Relaxed surfaces of Ni5Zn4Ge2 (Immm)

Miller indices refer to the conventional cell with roughly a = 4.0 Å, b = 4.0 Å, c = 17.1 Å. A slab's termination, or an adsorbate's site, needn't be the most stable one. Unless it was free, the lattice is the bulk crystal's, which may come from another functional.

A (116) slab (10 Ge, 25 Ni and 20 Zn atoms), relaxed in RPBE:
55
Lattice="5.7808 0 0 -0.1774 12.3836 0 0 0 22.4148" pbc="T T F"
Ge 1.298 7.973 6.888
Ge 3.898 12.176 6.92
Zn 1.104 12.282 6.932
Zn 1.228 3.829 7.034
Zn 4.2 3.913 6.951
Zn 4.011 8.028 7.027
Ni 2.487 10.107 7.02
Ni 5.477 1.742 7.299
Ni 2.823 1.863 7.341
Ni 2.651 5.905 7.266
Ni 5.64 6.077 7.286
Zn 4.087 10.046 8.835
Ge 1.156 10.067 8.973
Ni 5.528 8.064 9.078
Ni 2.585 12.059 9.097
Ni 5.479 12.109 9.07
Ni 5.632 3.905 9.19
Ge 4.163 5.957 9.172
Zn 1.297 1.801 9.269
Ni 2.694 3.962 9.276
Zn 1.233 6.092 9.294
Zn 4.18 1.855 9.402
Ni 5.506 10.081 10.949
Ni 2.691 10.136 10.989
Zn 1.219 8.049 11.1
Ge 4.136 8.087 11.131
Ni 2.713 6.069 11.207
Zn 4.096 12.247 11.191
Zn 1.153 12.275 11.224
Ge 1.29 4.051 11.284
Zn 4.207 4.089 11.315
Ni 2.735 2.002 11.426
Ni 5.7 2.058 11.466
Zn 1.247 10.283 13.013
Zn 4.193 6.046 13.121
Ni 2.732 8.177 13.139
Zn 4.129 10.337 13.146
Ge 1.263 6.182 13.242
Ni 5.575 8.233 13.225
Ni 5.727 0.03 13.345
Ni 2.841 0.079 13.318
Ni 5.679 4.074 13.336
Ge 4.27 2.071 13.441
Zn 1.339 2.093 13.58
Ni 5.567 6.061 15.128
Ni 2.775 6.233 15.148
Ni 2.603 10.276 15.074
Ni -0.051 10.396 15.116
Ni 2.939 2.031 15.395
Zn 1.415 4.11 15.388
Zn 4.198 8.309 15.381
Ge 4.128 4.165 15.527
Zn 1.226 8.225 15.463
Zn 4.145 12.24 15.482
Ge 1.351 12.346 15.495

A (116) slab with CO2H added as an adsorbate (1 C, 20 Ge, 1 H, 50 Ni, 2 O and 40 Zn atoms), relaxed in RPBE with the first 66 atoms held:
114
Lattice="11.5616 0 0 -0.1774 12.3836 0 0 0 22.4148" pbc="T T F"
Ge 1.298 7.973 5.638
Ge 7.079 7.973 5.638
Zn 4.2 3.913 5.701
Zn 9.981 3.913 5.701
Ge 3.898 12.176 5.67
Ge 9.679 12.176 5.67
Zn 1.104 12.282 5.682
Zn 6.884 12.282 5.682
Zn 1.228 3.829 5.784
Zn 7.009 3.829 5.784
Zn 4.011 8.028 5.777
Zn 9.792 8.028 5.777
Ni 2.487 10.107 5.77
Ni 8.267 10.107 5.77
Ni 5.477 1.742 6.049
Ni 11.258 1.742 6.049
Ni 2.651 5.905 6.016
Ni 8.432 5.905 6.016
Ni 5.64 6.077 6.036
Ni 11.421 6.077 6.036
Ni 2.823 1.863 6.091
Ni 8.604 1.863 6.091
Zn 4.087 10.046 7.585
Zn 9.868 10.046 7.585
Ge 1.156 10.067 7.723
Ge 6.936 10.067 7.723
Ni 5.528 8.064 7.828
Ni 11.308 8.064 7.828
Ni 2.585 12.059 7.847
Ni 5.479 12.109 7.82
Ni 8.366 12.059 7.847
Ni 11.26 12.109 7.82
Ni 5.632 3.905 7.94
Ni 11.413 3.905 7.94
Ge 4.163 5.957 7.922
Ge 9.944 5.957 7.922
Zn 1.297 1.801 8.019
Zn 7.078 1.801 8.019
Ni 2.694 3.962 8.026
Ni 8.475 3.962 8.026
Zn 1.233 6.092 8.044
Zn 7.014 6.092 8.044
Zn 4.18 1.855 8.152
Zn 9.96 1.855 8.152
Ni 2.691 10.136 9.739
Ni 5.506 10.081 9.699
Ni 8.472 10.136 9.739
Ni 11.287 10.081 9.699
Zn 1.219 8.049 9.85
Zn 7 8.049 9.85
Ge 4.136 8.087 9.881
Ge 9.916 8.087 9.881
Zn 4.096 12.247 9.941
Zn 9.876 12.247 9.941
Ge 1.29 4.051 10.034
Ge 7.071 4.051 10.034
Ni 2.713 6.069 9.957
Ni 8.494 6.069 9.957
Zn 1.153 12.275 9.974
Zn 6.934 12.275 9.974
Zn 4.207 4.089 10.065
Zn 9.988 4.089 10.065
Ni 2.735 2.002 10.176
Ni 8.516 2.002 10.176
Ni 5.7 2.058 10.216
Ni 11.481 2.058 10.216
Zn 7.04 10.291 11.748
Zn 1.238 10.297 11.754
Zn 9.976 6.049 11.866
Zn 4.208 6.067 11.86
Ni 2.725 8.184 11.897
Ni 8.519 8.178 11.887
Zn 4.134 10.333 11.896
Zn 9.914 10.344 11.878
Ge 1.247 6.19 11.983
Ge 7.05 6.179 11.98
Ni 5.587 8.235 11.979
Ni 11.353 8.242 11.979
Ni 11.509 0.047 12.091
Ni 2.888 0.091 12.144
Ni 8.627 0.081 12.051
Ni 5.668 4.062 12.093
Ni 11.452 4.07 12.075
Ni 5.699 0.037 12.151
Ge 4.242 2.08 12.221
Ge 10.054 2.074 12.19
Zn 1.37 2.106 12.342
Zn 7.116 2.086 12.331
Ni 8.417 10.25 13.813
Ni 2.588 10.264 13.804
Ni 5.775 10.339 13.837
Ni 5.603 6.08 13.873
Ni 11.333 6.065 13.879
Ni 8.555 6.211 13.895
Ni 2.753 6.254 13.883
Ni -0.092 10.357 13.86
Ni 8.725 2.018 14.142
Zn 1.38 4.133 14.115
Zn 7.199 4.102 14.138
Ge 4.107 4.222 14.149
Zn 4.201 8.307 14.131
Zn 9.972 8.278 14.145
Zn 1.212 8.222 14.227
Zn 7.038 8.205 14.226
Zn 9.93 12.237 14.23
Ge 1.301 12.308 14.181
Ge 7.165 12.306 14.214
Ni 2.886 2.083 14.318
Ge 9.911 4.154 14.278
Zn 4.204 12.127 14.376
C 3.472 1.607 16.073
O 4.296 0.666 16.228
H 2.485 2.935 16.986
O 3.106 2.223 17.227

A (116) slab with CO2H added as an adsorbate (1 C, 20 Ge, 1 H, 50 Ni, 2 O and 40 Zn atoms), relaxed in RPBE with the first 66 atoms held:
114
Lattice="11.5616 0 0 -0.1774 12.3836 0 0 0 22.4148" pbc="T T F"
Ge 1.298 7.973 5.638
Ge 7.079 7.973 5.638
Zn 4.2 3.913 5.701
Zn 9.981 3.913 5.701
Ge 3.898 12.176 5.67
Ge 9.679 12.176 5.67
Zn 1.104 12.282 5.682
Zn 6.884 12.282 5.682
Zn 1.228 3.829 5.784
Zn 7.009 3.829 5.784
Zn 4.011 8.028 5.777
Zn 9.792 8.028 5.777
Ni 2.487 10.107 5.77
Ni 8.267 10.107 5.77
Ni 5.477 1.742 6.049
Ni 11.258 1.742 6.049
Ni 2.651 5.905 6.016
Ni 8.432 5.905 6.016
Ni 5.64 6.077 6.036
Ni 11.421 6.077 6.036
Ni 2.823 1.863 6.091
Ni 8.604 1.863 6.091
Zn 4.087 10.046 7.585
Zn 9.868 10.046 7.585
Ge 1.156 10.067 7.723
Ge 6.936 10.067 7.723
Ni 5.528 8.064 7.828
Ni 11.308 8.064 7.828
Ni 2.585 12.059 7.847
Ni 5.479 12.109 7.82
Ni 8.366 12.059 7.847
Ni 11.26 12.109 7.82
Ni 5.632 3.905 7.94
Ni 11.413 3.905 7.94
Ge 4.163 5.957 7.922
Ge 9.944 5.957 7.922
Zn 1.297 1.801 8.019
Zn 7.078 1.801 8.019
Ni 2.694 3.962 8.026
Ni 8.475 3.962 8.026
Zn 1.233 6.092 8.044
Zn 7.014 6.092 8.044
Zn 4.18 1.855 8.152
Zn 9.96 1.855 8.152
Ni 2.691 10.136 9.739
Ni 5.506 10.081 9.699
Ni 8.472 10.136 9.739
Ni 11.287 10.081 9.699
Zn 1.219 8.049 9.85
Zn 7 8.049 9.85
Ge 4.136 8.087 9.881
Ge 9.916 8.087 9.881
Zn 4.096 12.247 9.941
Zn 9.876 12.247 9.941
Ge 1.29 4.051 10.034
Ge 7.071 4.051 10.034
Ni 2.713 6.069 9.957
Ni 8.494 6.069 9.957
Zn 1.153 12.275 9.974
Zn 6.934 12.275 9.974
Zn 4.207 4.089 10.065
Zn 9.988 4.089 10.065
Ni 2.735 2.002 10.176
Ni 8.516 2.002 10.176
Ni 5.7 2.058 10.216
Ni 11.481 2.058 10.216
Zn 1.227 10.29 11.753
Zn 7.042 10.296 11.751
Zn 9.969 6.037 11.872
Zn 4.211 6.067 11.863
Ni 2.725 8.178 11.894
Ni 8.515 8.173 11.887
Zn 4.134 10.328 11.894
Zn 9.905 10.338 11.865
Ni 8.632 0.083 12.049
Ge 1.246 6.186 11.981
Ge 7.049 6.17 11.962
Ni 5.594 8.236 11.974
Ni 11.342 8.229 11.98
Ni 11.487 0.045 12.076
Ni 2.896 0.077 12.148
Ni 5.666 4.06 12.085
Ni 11.461 4.062 12.083
Ni 5.686 0.037 12.176
Ge 4.233 2.087 12.226
Ge 10.049 2.081 12.192
Zn 7.114 2.081 12.326
Zn 1.372 2.089 12.361
Ni 2.584 10.213 13.794
Ni 8.43 10.244 13.815
Ni 5.764 10.342 13.829
Ni 11.327 6.041 13.88
Ni 5.64 6.094 13.87
Ni 8.529 6.185 13.895
Ni 2.756 6.264 13.879
Ni -0.138 10.305 13.852
Ni 8.716 2.006 14.142
Zn 1.419 4.139 14.104
Zn 7.183 4.078 14.147
Ge 4.126 4.249 14.127
Zn 4.218 8.293 14.13
Ge 1.269 12.227 14.116
Zn 1.189 8.198 14.239
Zn 7.045 8.213 14.229
Zn 9.95 8.238 14.152
Zn 9.93 12.231 14.234
Ge 7.165 12.299 14.206
Ni 2.933 2.04 14.271
Ge 9.905 4.136 14.278
Zn 4.158 12.147 14.402
O 3.033 1.974 16.27
O 4.45 0.19 16.395
C 3.745 1.126 16.89
H 3.757 1.214 17.995
